Relaxed crystal structures

Y6Fe2In (Immm), relaxed in r2SCAN:
{"group": "Immm", "cell": {"a": 9.676, "b": 9.719, "c": 10.139}, "sites": [["Y", "8l", 0, 0.2895, 0.2335], ["Y", "8m", 0.2039, 0, 0.1857], ["Y", "8n", 0.285, 0.3135, 0], ["Fe", "4g", 0, 0.1187, 0], ["Fe", "4i", 0, 0, 0.3911], ["In", "2b", 0, 0.5, 0.5], ["In", "2d", 0.5, 0, 0.5]]}

Ca2In (P63/mmc), relaxed in r2SCAN:
{"group": "P6_3/mmc", "cell": {"a": 5.547, "c": 7.137}, "sites": [["Ca", "2a", 0, 0, 0], ["Ca", "2c", "1/3", "2/3", 0.25], ["In", "2d", "1/3", "2/3", 0.75]]}
